Relaxed structures: I4/mcm Ta2Si(112) on R-3m Sb2Te3(0001)

3 cells of Ta2Si(112) on 8 of Sb2Te3(0001), with [1-10] along [1-210]; the film is strained by −1.6% and −1.7% in the plane and +1.1% along its normal. The learned potential PET-MAD placed the film on the substrate, for up to three pairs of terminations. DFT then relaxed up to 6 Å on each side of the interface, with the rest of the substrate held and the rest of the film rigid, and the same atoms of each slab alone.

The interface (48 Sb, 36 Si, 72 Ta and 72 Te atoms), relaxed in r2SCAN+rVV10:
228
Lattice="8.5641 0 0 0 14.8335 0 0 0 56" pbc="T T F"
Te 0.005 0 6.841
Te 4.287 0 6.841
Te 2.146 3.709 6.841
Te 6.428 3.709 6.841
Te 0.005 7.417 6.841
Te 4.287 7.417 6.841
Te 2.146 11.125 6.841
Te 6.428 11.125 6.841
Sb 2.145 1.239 8.533
Sb 6.427 1.239 8.533
Sb 0.004 4.948 8.533
Sb 4.286 4.948 8.533
Sb 2.145 8.656 8.533
Sb 6.427 8.656 8.533
Sb 0.004 12.364 8.533
Sb 4.286 12.364 8.533
Te 0.002 2.474 10.505
Te 4.284 2.474 10.505
Te 2.143 6.183 10.505
Te 6.425 6.183 10.505
Te 0.002 9.891 10.505
Te 4.284 9.891 10.505
Te 2.143 13.6 10.505
Te 6.425 13.6 10.505
Sb 0 0 12.472
Sb 4.282 0 12.472
Sb 2.141 3.708 12.472
Sb 6.423 3.708 12.472
Sb 0 7.417 12.472
Sb 4.282 7.417 12.472
Sb 2.141 11.125 12.472
Sb 6.423 11.125 12.472
Te 2.141 1.236 14.173
Te 6.423 1.236 14.173
Te 0 4.944 14.173
Te 4.282 4.944 14.173
Te 2.141 8.653 14.173
Te 6.423 8.653 14.173
Te 0 12.361 14.173
Te 4.282 12.361 14.173
Te 0 2.472 17.202
Te 4.282 2.472 17.202
Te 2.141 6.181 17.202
Te 6.423 6.181 17.202
Te 0 9.889 17.202
Te 4.282 9.889 17.202
Te 2.141 13.597 17.202
Te 6.423 13.597 17.202
Sb 0 0 18.903
Sb 4.282 0 18.903
Sb 2.141 3.708 18.903
Sb 6.423 3.708 18.903
Sb 0 7.417 18.903
Sb 4.282 7.417 18.903
Sb 2.141 11.125 18.903
Sb 6.423 11.125 18.903
Te 2.141 1.236 20.877
Te 6.423 1.236 20.877
Te 0 4.944 20.877
Te 4.282 4.944 20.877
Te 2.141 8.653 20.877
Te 6.423 8.653 20.877
Te 0 12.361 20.877
Te 4.282 12.361 20.877
Sb 0 2.472 22.851
Sb 4.282 2.472 22.851
Sb 2.141 6.181 22.851
Sb 6.423 6.181 22.851
Sb 0 9.889 22.851
Sb 4.282 9.889 22.851
Sb 2.141 13.597 22.851
Sb 6.423 13.597 22.851
Te 0 0 24.552
Te 4.282 0 24.552
Te 2.141 3.708 24.552
Te 6.423 3.708 24.552
Te 0 7.417 24.552
Te 4.282 7.417 24.552
Te 2.141 11.125 24.552
Te 6.423 11.125 24.552
Te 2.141 1.236 27.581
Te 6.423 1.236 27.581
Te 0 4.944 27.581
Te 4.282 4.944 27.581
Te 2.141 8.653 27.581
Te 6.423 8.653 27.581
Te 0 12.361 27.581
Te 4.282 12.361 27.581
Sb 0 2.472 29.282
Sb 4.282 2.472 29.282
Sb 2.141 6.181 29.282
Sb 6.423 6.181 29.282
Sb 0 9.889 29.282
Sb 4.282 9.889 29.282
Sb 2.141 13.597 29.282
Sb 6.423 13.597 29.282
Te 4.291 0.068 31.079
Te 6.437 11.064 31.131
Te 2.163 11.262 31.245
Te 6.555 3.725 31.284
Te 4.176 7.36 31.283
Te 8.529 7.428 31.306
Te 8.472 14.82 31.345
Te 2.234 3.525 31.404
Sb 2.029 8.984 32.957
Sb 4.545 12.616 32.986
Sb 4.437 4.138 33.064
Sb 6.356 8.662 33.072
Sb 2.704 0.153 33.584
Sb 7.08 14.188 33.87
Sb 0.445 5.116 34.026
Te 8.298 10.444 34.316
Sb 5.056 1.507 34.54
Te 4.239 10.039 34.826
Te 6.208 6.583 35.528
Te 1.976 7.037 35.544
Te 1.679 12.645 35.514
Te 8.284 2.267 35.739
Te 3.188 3.517 36.208
Te 5.101 13.312 36.27
Ta 8.394 4.994 36.779
Ta 8.451 14.414 36.774
Ta 8.374 9.412 36.904
Ta 4.177 1.181 37.387
Ta 4.068 6.132 37.471
Ta 3.99 11.125 37.52
Si 6.121 9.792 38.04
Ta 1.29 2.369 38.135
Si 6.203 4.803 38.124
Si 1.982 9.756 38.146
Si 2.044 14.76 38.115
Ta 6.93 2.346 38.189
Ta 1.208 7.288 38.237
Ta 6.892 7.317 38.178
Ta 1.232 12.263 38.237
Si 6.283 14.774 38.232
Si 1.961 4.86 38.281
Ta 6.963 12.237 38.274
Ta 4.119 3.535 38.938
Ta 4.076 8.458 38.96
Ta 4.114 13.489 38.996
Ta 8.338 9.875 39.645
Ta 8.358 4.902 39.679
Ta 8.41 14.805 39.665
Ta 5.491 1.144 40.433
Ta 2.69 1.155 40.416
Si 1.931 3.613 40.396
Si 6.256 3.609 40.391
Ta 5.511 6.074 40.405
Si 1.919 8.569 40.404
Si 6.248 8.566 40.386
Ta 2.69 11.023 40.411
Ta 5.505 11.033 40.395
Si 1.95 13.516 40.406
Si 6.271 13.521 40.419
Ta 2.709 6.081 40.459
Ta 8.38 2.353 41.137
Ta 8.377 7.292 41.138
Ta 8.389 12.241 41.136
Ta 4.095 3.636 41.871
Ta 4.092 8.592 41.865
Ta 4.105 13.522 41.887
Si 1.97 2.376 42.632
Si 6.221 2.358 42.615
Ta 7.005 4.815 42.632
Ta 1.174 4.867 42.612
Si 1.97 7.321 42.632
Si 6.221 7.302 42.615
Ta 1.174 9.812 42.612
Ta 7.005 9.76 42.632
Si 6.221 12.247 42.615
Si 1.97 12.265 42.632
Ta 7.005 14.704 42.632
Ta 1.174 14.756 42.612
Ta 4.118 1.063 43.354
Ta 4.118 6.008 43.354
Ta 4.118 10.953 43.354
Ta 8.358 2.425 44.099
Ta 8.358 7.37 44.099
Ta 8.358 12.315 44.099
Si 6.252 1.141 44.812
Si 1.94 1.157 44.805
Ta 2.726 3.63 44.814
Ta 5.458 3.613 44.808
Si 1.94 6.102 44.805
Si 6.252 6.086 44.812
Ta 2.726 8.574 44.814
Ta 5.458 8.558 44.808
Si 1.94 11.046 44.805
Si 6.252 11.03 44.812
Ta 2.726 13.518 44.814
Ta 5.458 13.502 44.808
Ta 8.382 4.808 45.532
Ta 8.382 9.752 45.532
Ta 8.382 14.697 45.532
Ta 4.097 1.26 46.245
Ta 4.097 6.204 46.245
Ta 4.097 11.149 46.245
Ta 1.208 2.402 47.004
Ta 6.98 2.391 47.002
Si 1.986 4.86 46.976
Si 6.207 4.851 46.97
Ta 1.208 7.347 47.004
Ta 6.98 7.335 47.002
Si 1.986 9.804 46.976
Si 6.207 9.796 46.97
Ta 1.208 12.291 47.004
Ta 6.98 12.28 47.002
Si 1.986 14.749 46.976
Si 6.207 14.74 46.97
Ta 4.097 3.642 47.818
Ta 4.097 8.587 47.818
Ta 4.097 13.531 47.818
Ta 8.376 0.109 48.364
Ta 8.376 5.053 48.364
Ta 8.376 9.998 48.364
Ta 2.768 1.294 48.996
Ta 5.429 1.284 48.995
Ta 2.768 6.238 48.996
Ta 5.429 6.228 48.995
Ta 2.768 11.183 48.996
Ta 5.429 11.172 48.995
Si 1.895 3.766 49.269
Si 6.302 3.756 49.268
Si 1.895 8.711 49.269
Si 6.302 8.7 49.268
Si 6.302 13.645 49.268
Si 1.895 13.655 49.269

The strained slab of I4/mcm Ta2Si(112) alone (36 Si and 72 Ta atoms), relaxed in r2SCAN+rVV10:
108
Lattice="8.5641 0 0 0 14.8335 0 0 0 25.6" pbc="T T F"
Ta 8.381 0.101 6.636
Ta 8.381 5.047 6.636
Ta 8.381 9.99 6.636
Ta 4.097 1.337 7.44
Ta 4.097 6.282 7.44
Ta 4.097 11.226 7.44
Si 2.035 4.834 7.7
Si 6.158 4.827 7.689
Si 2.035 9.778 7.699
Si 6.158 9.772 7.688
Si 2.035 14.723 7.7
Si 6.158 14.716 7.689
Ta 1.216 2.365 7.856
Ta 6.981 2.359 7.853
Ta 1.216 7.31 7.856
Ta 6.981 7.304 7.853
Ta 6.981 12.248 7.853
Ta 1.216 12.254 7.856
Ta 4.096 3.655 8.641
Ta 4.096 8.6 8.641
Ta 4.096 13.544 8.641
Ta 8.378 0.019 9.305
Ta 8.378 4.963 9.305
Ta 8.377 9.908 9.305
Si 1.918 3.641 10.046
Si 6.276 3.635 10.039
Si 1.918 8.586 10.046
Si 6.276 8.579 10.039
Si 1.918 13.53 10.046
Si 6.276 13.524 10.039
Ta 5.507 1.147 10.06
Ta 2.69 1.153 10.066
Ta 2.691 6.098 10.067
Ta 5.507 6.091 10.06
Ta 2.69 11.042 10.067
Ta 5.507 11.036 10.06
Ta 8.38 2.373 10.791
Ta 8.38 7.317 10.791
Ta 8.38 12.262 10.791
Ta 4.101 3.677 11.52
Ta 4.101 8.622 11.52
Ta 4.101 13.566 11.52
Si 1.971 2.412 12.286
Si 6.222 2.393 12.269
Ta 1.175 4.903 12.265
Ta 7.006 4.851 12.285
Si 6.222 7.338 12.269
Si 1.971 7.356 12.286
Ta 1.175 9.847 12.265
Ta 7.006 9.795 12.285
Si 1.971 12.301 12.286
Si 6.222 12.283 12.269
Ta 7.006 14.74 12.285
Ta 1.175 14.792 12.265
Ta 4.119 1.099 13.007
Ta 4.119 6.044 13.007
Ta 4.119 10.988 13.007
Ta 8.359 2.461 13.753
Ta 8.359 7.406 13.753
Ta 8.359 12.35 13.753
Si 1.941 1.193 14.458
Si 6.253 1.177 14.465
Ta 5.459 3.649 14.461
Ta 2.727 3.665 14.467
Si 1.941 6.137 14.458
Si 6.253 6.121 14.465
Ta 2.727 8.61 14.467
Ta 5.459 8.594 14.461
Si 1.941 11.082 14.458
Si 6.253 11.066 14.465
Ta 5.459 13.538 14.461
Ta 2.727 13.554 14.467
Ta 8.383 4.843 15.185
Ta 8.383 9.788 15.185
Ta 8.383 14.732 15.185
Ta 4.098 1.295 15.899
Ta 4.098 6.24 15.899
Ta 4.098 11.184 15.899
Si 1.987 4.895 16.629
Si 6.208 4.887 16.623
Si 1.987 9.84 16.629
Si 6.208 9.831 16.623
Si 1.987 14.784 16.629
Si 6.208 14.776 16.623
Ta 1.209 2.438 16.658
Ta 6.981 2.426 16.655
Ta 1.209 7.382 16.658
Ta 6.981 7.371 16.655
Ta 1.209 12.327 16.658
Ta 6.981 12.315 16.655
Ta 4.098 3.678 17.472
Ta 4.098 8.623 17.472
Ta 4.098 13.567 17.472
Ta 8.377 0.144 18.018
Ta 8.377 5.089 18.018
Ta 8.377 10.033 18.018
Ta 2.769 1.329 18.649
Ta 5.431 1.319 18.648
Ta 2.769 6.274 18.649
Ta 5.431 6.264 18.648
Ta 2.769 11.218 18.649
Ta 5.431 11.208 18.648
Si 1.896 3.802 18.922
Si 6.303 3.791 18.921
Si 1.896 8.746 18.922
Si 6.303 8.736 18.921
Si 1.896 13.691 18.922
Si 6.303 13.68 18.921

The interface (48 Sb, 36 Si, 72 Ta and 72 Te atoms), relaxed in r2SCAN+rVV10:
228
Lattice="8.5641 0 0 0 14.8335 0 0 0 56" pbc="T T F"
Te 0.005 0 6.865
Te 4.287 0 6.865
Te 2.146 3.709 6.865
Te 6.428 3.709 6.865
Te 0.005 7.417 6.865
Te 4.287 7.417 6.865
Te 2.146 11.125 6.865
Te 6.428 11.125 6.865
Sb 2.145 1.239 8.556
Sb 6.427 1.239 8.556
Sb 0.004 4.948 8.556
Sb 4.286 4.948 8.556
Sb 2.145 8.656 8.556
Sb 6.427 8.656 8.556
Sb 0.004 12.364 8.556
Sb 4.286 12.364 8.556
Te 0.002 2.474 10.528
Te 4.284 2.474 10.528
Te 2.143 6.183 10.528
Te 6.425 6.183 10.528
Te 0.002 9.891 10.528
Te 4.284 9.891 10.528
Te 2.143 13.6 10.528
Te 6.425 13.6 10.528
Sb 0 0 12.496
Sb 4.282 0 12.496
Sb 2.141 3.708 12.496
Sb 6.423 3.708 12.496
Sb 0 7.417 12.496
Sb 4.282 7.417 12.496
Sb 2.141 11.125 12.496
Sb 6.423 11.125 12.496
Te 2.141 1.236 14.197
Te 6.423 1.236 14.197
Te 0 4.944 14.197
Te 4.282 4.944 14.197
Te 2.141 8.653 14.197
Te 6.423 8.653 14.197
Te 0 12.361 14.197
Te 4.282 12.361 14.197
Te 0 2.472 17.226
Te 4.282 2.472 17.226
Te 2.141 6.181 17.226
Te 6.423 6.181 17.226
Te 0 9.889 17.226
Te 4.282 9.889 17.226
Te 2.141 13.597 17.226
Te 6.423 13.597 17.226
Sb 0 0 18.927
Sb 4.282 0 18.927
Sb 2.141 3.708 18.927
Sb 6.423 3.708 18.927
Sb 0 7.417 18.927
Sb 4.282 7.417 18.927
Sb 2.141 11.125 18.927
Sb 6.423 11.125 18.927
Te 2.141 1.236 20.901
Te 6.423 1.236 20.901
Te 0 4.944 20.901
Te 4.282 4.944 20.901
Te 2.141 8.653 20.901
Te 6.423 8.653 20.901
Te 0 12.361 20.901
Te 4.282 12.361 20.901
Sb 0 2.472 22.875
Sb 4.282 2.472 22.875
Sb 2.141 6.181 22.875
Sb 6.423 6.181 22.875
Sb 0 9.889 22.875
Sb 4.282 9.889 22.875
Sb 2.141 13.597 22.875
Sb 6.423 13.597 22.875
Te 0 0 24.576
Te 4.282 0 24.576
Te 2.141 3.708 24.576
Te 6.423 3.708 24.576
Te 0 7.417 24.576
Te 4.282 7.417 24.576
Te 2.141 11.125 24.576
Te 6.423 11.125 24.576
Te 2.141 1.236 27.605
Te 6.423 1.236 27.605
Te 0 4.944 27.605
Te 4.282 4.944 27.605
Te 2.141 8.653 27.605
Te 6.423 8.653 27.605
Te 0 12.361 27.605
Te 4.282 12.361 27.605
Sb 0 2.472 29.306
Sb 4.282 2.472 29.306
Sb 2.141 6.181 29.306
Sb 6.423 6.181 29.306
Sb 0 9.889 29.306
Sb 4.282 9.889 29.306
Sb 2.141 13.597 29.306
Sb 6.423 13.597 29.306
Te 2.108 3.705 31.132
Te 0.054 0.044 31.246
Te 6.427 3.775 31.239
Te 4.312 7.451 31.186
Te 4.298 14.764 31.199
Te 0.003 7.443 31.41
Te 2.201 11.102 31.464
Te 6.425 11.107 31.539
Sb 0.066 12.504 32.885
Sb 6.079 1.386 33.083
Sb 2.073 8.519 33.176
Sb 6.47 8.56 33.26
Sb 8.423 4.703 33.428
Sb 3.693 4.992 33.458
Sb 3.246 2.172 33.562
Sb 4.303 12.379 33.888
Te 0.012 2.325 34.841
Te 0.03 9.913 34.833
Te 6.042 5.656 35.097
Te 6.594 13.936 35.211
Te 2.183 14.045 35.184
Te 4.413 9.937 35.436
Te 1.34 6.091 35.875
Te 4.554 1.962 36.3
Ta 0.135 3.868 37.177
Ta 0.197 13.718 37.24
Ta 0.197 8.778 37.344
Si 6.621 7.481 37.726
Ta 3.008 0.105 37.843
Ta 5.948 0.059 37.84
Si 6.73 2.53 37.846
Si 2.203 2.593 37.8
Ta 5.944 4.997 37.841
Si 2.406 7.564 37.847
Ta 6.004 9.927 37.838
Si 2.361 12.416 37.786
Si 6.64 12.403 37.806
Ta 3.096 5.019 37.964
Ta 3.121 9.965 37.989
Ta 0.21 1.244 38.647
Ta 0.21 6.267 38.636
Ta 0.236 11.193 38.612
Ta 4.473 2.646 39.204
Ta 4.513 7.569 39.244
Ta 4.488 12.523 39.223
Si 2.374 1.369 40.048
Si 6.605 1.355 40.045
Si 6.612 6.289 40.039
Si 6.617 11.236 40.038
Ta 1.595 3.839 40.102
Ta 7.377 3.817 40.098
Si 2.376 6.322 40.077
Ta 7.369 8.739 40.079
Ta 1.597 8.768 40.122
Si 2.371 11.264 40.084
Ta 1.613 13.709 40.065
Ta 7.385 13.691 40.079
Ta 4.496 0.057 40.74
Ta 4.492 5 40.781
Ta 4.494 9.957 40.771
Ta 0.207 1.347 41.546
Ta 0.208 11.244 41.545
Ta 0.206 6.298 41.551
Si 2.36 0.111 42.254
Si 6.633 0.098 42.267
Ta 3.1 2.586 42.262
Ta 5.895 2.574 42.266
Si 6.64 5.043 42.278
Si 2.355 5.059 42.27
Ta 3.11 7.53 42.282
Ta 5.897 7.516 42.274
Si 2.359 10.003 42.274
Si 6.64 9.984 42.273
Ta 3.105 12.478 42.274
Ta 5.898 12.463 42.27
Ta 0.239 3.733 43.012
Ta 0.239 8.678 43.012
Ta 0.239 13.623 43.012
Ta 4.479 0.151 43.757
Ta 4.479 5.096 43.757
Ta 4.479 10.04 43.757
Ta 1.57 1.339 44.459
Ta 7.421 1.355 44.463
Si 2.364 3.812 44.476
Si 6.634 3.828 44.468
Ta 1.57 6.283 44.459
Ta 7.421 6.3 44.463
Si 2.364 8.757 44.476
Si 6.634 8.772 44.468
Ta 1.57 11.227 44.459
Ta 7.421 11.244 44.463
Si 2.364 13.701 44.476
Si 6.634 13.716 44.468
Ta 4.503 2.535 45.16
Ta 4.503 7.48 45.16
Ta 4.503 12.424 45.16
Ta 0.217 3.923 45.938
Ta 0.217 8.868 45.938
Ta 0.217 13.812 45.938
Si 2.338 2.575 46.63
Si 6.658 2.58 46.634
Si 2.338 7.519 46.63
Si 6.658 7.525 46.634
Si 2.338 12.464 46.63
Si 6.658 12.469 46.634
Ta 3.102 0.134 46.666
Ta 5.892 0.139 46.664
Ta 3.102 5.078 46.666
Ta 5.892 5.084 46.664
Ta 3.102 10.023 46.666
Ta 5.892 10.028 46.664
Ta 0.216 1.346 47.496
Ta 0.216 6.291 47.496
Ta 0.216 11.235 47.496
Ta 4.497 2.644 48.077
Ta 4.497 7.588 48.077
Ta 4.497 12.533 48.077
Ta 1.613 3.969 48.681
Ta 7.392 3.975 48.681
Ta 1.613 8.913 48.681
Ta 7.392 8.919 48.681
Ta 1.613 13.858 48.681
Ta 7.392 13.864 48.681
Si 2.319 1.465 49.082
Si 6.675 1.468 49.079
Si 2.319 6.409 49.082
Si 6.675 6.412 49.079
Si 2.319 11.354 49.082
Si 6.675 11.357 49.079
Ta 4.495 0.129 49.237
Ta 4.495 5.074 49.237
Ta 4.495 10.018 49.237

The strained slab of I4/mcm Ta2Si(112) alone (36 Si and 72 Ta atoms), relaxed in r2SCAN+rVV10:
108
Lattice="8.5641 0 0 0 14.8335 0 0 0 25.6" pbc="T T F"
Ta 0.237 3.929 6.962
Ta 0.236 8.873 6.962
Ta 0.237 13.818 6.962
Si 2.411 2.59 7.058
Si 6.626 2.594 7.062
Si 2.411 7.535 7.057
Si 6.626 7.538 7.062
Si 2.411 12.479 7.058
Si 6.626 12.483 7.062
Ta 3.135 0.076 7.441
Ta 5.906 0.08 7.442
Ta 3.135 5.021 7.441
Ta 5.906 5.025 7.442
Ta 3.136 9.965 7.442
Ta 5.907 9.969 7.441
Ta 0.236 1.423 8.021
Ta 0.236 6.367 8.021
Ta 0.236 11.312 8.021
Ta 4.518 2.663 8.628
Ta 4.518 7.607 8.628
Ta 4.518 12.552 8.628
Si 2.399 1.416 9.496
Si 6.639 1.415 9.498
Ta 1.65 3.865 9.471
Ta 7.39 3.863 9.478
Si 2.398 6.361 9.496
Si 6.639 6.36 9.498
Ta 1.649 8.809 9.471
Ta 7.389 8.807 9.478
Si 2.398 11.305 9.496
Si 6.638 11.304 9.498
Ta 1.65 13.754 9.471
Ta 7.39 13.752 9.478
Ta 4.52 0.096 10.21
Ta 4.52 5.04 10.21
Ta 4.519 9.984 10.21
Ta 0.234 1.415 10.967
Ta 0.234 6.36 10.967
Ta 0.234 11.304 10.967
Si 2.37 0.16 11.686
Si 6.666 0.156 11.699
Ta 3.124 2.64 11.7
Ta 5.911 2.635 11.699
Si 2.37 5.105 11.686
Si 6.666 5.1 11.699
Ta 3.124 7.584 11.7
Ta 5.911 7.579 11.699
Si 2.37 10.049 11.686
Si 6.666 10.045 11.699
Ta 3.124 12.528 11.7
Ta 5.911 12.524 11.699
Ta 0.257 3.792 12.434
Ta 0.257 8.736 12.434
Ta 0.257 13.681 12.434
Ta 4.497 0.209 13.179
Ta 4.497 5.154 13.179
Ta 4.497 10.098 13.179
Ta 1.588 1.397 13.881
Ta 7.439 1.413 13.886
Si 2.382 3.87 13.899
Si 6.653 3.886 13.89
Ta 1.588 6.341 13.881
Ta 7.439 6.358 13.886
Si 2.382 8.815 13.899
Si 6.653 8.83 13.89
Ta 1.588 11.286 13.881
Ta 7.439 11.302 13.886
Si 2.382 13.759 13.899
Si 6.653 13.775 13.89
Ta 4.521 2.594 14.583
Ta 4.521 7.538 14.583
Ta 4.521 12.482 14.583
Ta 0.236 3.981 15.36
Ta 0.236 8.926 15.36
Ta 0.236 13.87 15.36
Ta 3.121 0.192 16.088
Ta 5.911 0.198 16.086
Si 2.357 2.633 16.052
Si 6.677 2.639 16.057
Ta 3.121 5.136 16.088
Ta 5.911 5.142 16.086
Si 2.357 7.577 16.052
Si 6.677 7.583 16.057
Ta 3.121 10.081 16.088
Ta 5.911 10.086 16.086
Si 2.357 12.522 16.052
Si 6.677 12.527 16.057
Ta 0.235 1.404 16.918
Ta 0.235 6.349 16.918
Ta 0.235 11.293 16.918
Ta 4.515 2.702 17.499
Ta 4.515 7.646 17.499
Ta 4.515 12.591 17.499
Ta 1.631 4.027 18.103
Ta 7.411 4.033 18.103
Ta 1.631 8.971 18.103
Ta 7.411 8.977 18.103
Ta 1.631 13.916 18.103
Ta 7.411 13.922 18.103
Si 2.338 1.523 18.505
Si 6.693 1.526 18.501
Si 2.338 6.467 18.505
Si 6.693 6.47 18.501
Si 2.338 11.412 18.505
Si 6.693 11.415 18.501
Ta 4.514 0.188 18.66
Ta 4.514 5.132 18.66
Ta 4.514 10.076 18.66

The interface (48 Sb, 36 Si, 72 Ta and 72 Te atoms), relaxed in r2SCAN+rVV10:
228
Lattice="8.5641 0 0 0 14.8335 0 0 0 56" pbc="T T F"
Te 0.005 0 6.643
Te 4.287 0 6.643
Te 2.146 3.709 6.643
Te 6.428 3.709 6.643
Te 0.005 7.417 6.643
Te 4.287 7.417 6.643
Te 2.146 11.125 6.643
Te 6.428 11.125 6.643
Sb 2.145 1.239 8.334
Sb 6.427 1.239 8.334
Sb 0.004 4.948 8.334
Sb 4.286 4.948 8.334
Sb 2.145 8.656 8.334
Sb 6.427 8.656 8.334
Sb 0.004 12.364 8.334
Sb 4.286 12.364 8.334
Te 0.002 2.474 10.306
Te 4.284 2.474 10.306
Te 2.143 6.183 10.306
Te 6.425 6.183 10.306
Te 0.002 9.891 10.306
Te 4.284 9.891 10.306
Te 2.143 13.6 10.306
Te 6.425 13.6 10.306
Sb 0 0 12.274
Sb 4.282 0 12.274
Sb 2.141 3.708 12.274
Sb 6.423 3.708 12.274
Sb 0 7.417 12.274
Sb 4.282 7.417 12.274
Sb 2.141 11.125 12.274
Sb 6.423 11.125 12.274
Te 2.141 1.236 13.975
Te 6.423 1.236 13.975
Te 0 4.944 13.975
Te 4.282 4.944 13.975
Te 2.141 8.653 13.975
Te 6.423 8.653 13.975
Te 0 12.361 13.975
Te 4.282 12.361 13.975
Te 0 2.472 17.004
Te 4.282 2.472 17.004
Te 2.141 6.181 17.004
Te 6.423 6.181 17.004
Te 0 9.889 17.004
Te 4.282 9.889 17.004
Te 2.141 13.597 17.004
Te 6.423 13.597 17.004
Sb 0 0 18.705
Sb 4.282 0 18.705
Sb 2.141 3.708 18.705
Sb 6.423 3.708 18.705
Sb 0 7.417 18.705
Sb 4.282 7.417 18.705
Sb 2.141 11.125 18.705
Sb 6.423 11.125 18.705
Te 2.141 1.236 20.679
Te 6.423 1.236 20.679
Te 0 4.944 20.679
Te 4.282 4.944 20.679
Te 2.141 8.653 20.679
Te 6.423 8.653 20.679
Te 0 12.361 20.679
Te 4.282 12.361 20.679
Sb 0 2.472 22.653
Sb 4.282 2.472 22.653
Sb 2.141 6.181 22.653
Sb 6.423 6.181 22.653
Sb 0 9.889 22.653
Sb 4.282 9.889 22.653
Sb 2.141 13.597 22.653
Sb 6.423 13.597 22.653
Te 0 0 24.354
Te 4.282 0 24.354
Te 2.141 3.708 24.354
Te 6.423 3.708 24.354
Te 0 7.417 24.354
Te 4.282 7.417 24.354
Te 2.141 11.125 24.354
Te 6.423 11.125 24.354
Te 2.141 1.236 27.383
Te 6.423 1.236 27.383
Te 0 4.944 27.383
Te 4.282 4.944 27.383
Te 2.141 8.653 27.383
Te 6.423 8.653 27.383
Te 0 12.361 27.383
Te 4.282 12.361 27.383
Sb 0 2.472 29.084
Sb 4.282 2.472 29.084
Sb 2.141 6.181 29.084
Sb 6.423 6.181 29.084
Sb 0 9.889 29.084
Sb 4.282 9.889 29.084
Sb 2.141 13.597 29.084
Sb 6.423 13.597 29.084
Te 8.494 0.076 30.841
Te 4.31 0.053 30.887
Te 2.157 11.192 31.009
Te 6.41 11.136 31.067
Te 2.128 3.709 31.222
Te 6.42 3.704 31.191
Te 8.535 7.402 31.228
Te 4.324 7.402 31.296
Sb 1.967 0.544 32.964
Sb 4.256 4.838 32.983
Sb 8.554 4.862 33.024
Sb 4.289 12.556 32.958
Sb 0.246 12.757 33.014
Sb 6.346 1.014 33.094
Sb 2.071 8.83 33.083
Sb 6.381 8.622 33.297
Te 0.112 2.133 34.641
Te 4.075 2.093 34.607
Te 2.142 6.378 34.827
Te 4.224 10.213 34.754
Te 0.028 10.277 34.796
Te 6.49 13.511 34.855
Te 6.246 6.416 35.383
Te 2.272 13.362 35.575
Si 4.511 4.083 37.23
Si 8.556 4.103 37.238
Si 0.01 9.009 37.217
Si 4.603 14.033 37.219
Si 8.463 14.02 37.217
Ta 0.862 1.622 37.3
Ta 3.605 1.617 37.318
Ta 0.883 6.559 37.325
Ta 3.678 6.563 37.27
Si 4.477 9.033 37.264
Ta 0.886 11.511 37.307
Ta 3.623 11.522 37.306
Ta 6.526 7.607 38.032
Ta 6.526 12.485 38.039
Ta 6.533 2.678 38.098
Ta 2.252 4.107 38.566
Ta 2.235 9.017 38.571
Ta 2.247 14.005 38.596
Si 0.148 2.899 39.446
Si 4.349 2.893 39.449
Si 4.364 7.817 39.443
Si 0.132 12.783 39.428
Si 4.356 12.778 39.43
Ta 5.13 0.413 39.483
Ta 7.928 0.421 39.475
Ta 5.133 5.344 39.482
Ta 7.912 5.349 39.48
Si 0.118 7.821 39.455
Ta 5.128 10.287 39.468
Ta 7.934 10.29 39.452
Ta 2.244 6.494 40.145
Ta 2.244 11.426 40.146
Ta 2.247 1.55 40.173
Ta 6.524 2.886 40.908
Ta 6.518 7.829 40.926
Ta 6.522 12.773 40.895
Ta 0.848 4.115 41.644
Ta 3.642 4.095 41.646
Si 0.099 6.584 41.65
Ta 3.642 9.037 41.636
Ta 0.849 9.057 41.637
Si 0.097 11.527 41.641
Ta 0.843 14 41.628
Ta 3.648 13.984 41.629
Si 0.098 1.642 41.654
Si 4.392 1.625 41.664
Si 4.388 6.565 41.659
Si 4.389 11.511 41.653
Ta 6.55 0.327 42.384
Ta 6.55 5.271 42.384
Ta 6.55 10.216 42.384
Ta 2.226 1.688 43.129
Ta 2.226 6.633 43.129
Ta 2.226 11.577 43.129
Ta 7.888 2.887 43.848
Ta 7.888 7.832 43.848
Ta 7.888 12.776 43.848
Si 0.12 0.396 43.868
Si 4.371 0.378 43.851
Ta 5.156 2.835 43.868
Si 0.12 5.34 43.868
Si 4.371 5.322 43.851
Ta 5.156 7.779 43.868
Si 0.12 10.285 43.868
Si 4.371 10.267 43.851
Ta 5.156 12.724 43.868
Ta 2.242 4.048 44.542
Ta 2.242 8.993 44.542
Ta 2.242 13.937 44.542
Ta 6.524 0.482 45.35
Ta 6.524 5.426 45.35
Ta 6.524 10.371 45.35
Ta 3.639 1.662 46.043
Si 4.422 4.117 46.046
Ta 3.639 6.606 46.043
Si 4.422 9.061 46.046
Ta 3.639 11.551 46.043
Si 4.422 14.006 46.046
Ta 0.844 1.672 46.05
Si 0.066 4.125 46.051
Ta 0.844 6.616 46.05
Si 0.066 9.069 46.051
Ta 0.844 11.561 46.05
Si 0.066 14.014 46.051
Ta 6.529 2.825 46.8
Ta 6.529 7.769 46.8
Ta 6.529 12.713 46.8
Ta 2.246 4.16 47.399
Ta 2.246 9.104 47.399
Ta 2.246 14.049 47.399
Ta 5.139 0.486 48.226
Ta 7.916 0.497 48.228
Ta 5.139 5.431 48.226
Ta 7.916 5.441 48.228
Ta 5.139 10.375 48.226
Ta 7.916 10.386 48.228
Si 0.2 2.964 48.395
Si 4.29 2.951 48.376
Si 0.2 7.909 48.395
Si 4.29 7.895 48.376
Si 4.29 12.84 48.376
Si 0.2 12.853 48.395
Ta 2.24 1.483 48.664
Ta 2.24 6.428 48.664
Ta 2.24 11.372 48.664
Ta 6.522 2.857 49.456
Ta 6.522 7.801 49.456
Ta 6.522 12.746 49.456
